Relaxed point defects in Ir6B2Sn5 (P-62m)

Each is one defect in a periodic cell, named by the atoms that it adds and removes. Nearby atoms may have rearranged, and its site needn't be the most stable one. Unless it was free, the lattice is the bulk crystal's, which may come from another functional.

One interstitial H atom (B2HIr6Sn5), relaxed in r2SCAN with the lattice free:
14
Lattice="0.0438 -0.2132 -5.623 -3.2895 -5.8821 -0.1957 -6.6781 0.0575 0.053" pbc="T T T"
B -9.871 -5.997 -5.725
Sn -8.535 -3.628 -5.684
Ir -4.066 -4.617 -4.461
Ir -7.408 -1.633 -4.063
Ir -4.918 -0.201 -4.115
Sn -6.466 -4.322 -3.096
B -3.234 -5.906 -2.991
Sn -3.269 -2.074 -2.911
H -7.034 -2.393 -2.525
Ir -4.094 -4.356 -1.675
Ir -8.274 -5.748 -1.529
Ir -0.839 -1.34 -1.316
Sn -5.978 -5.842 -0.188
Sn -5.256 -2.317 -0.118
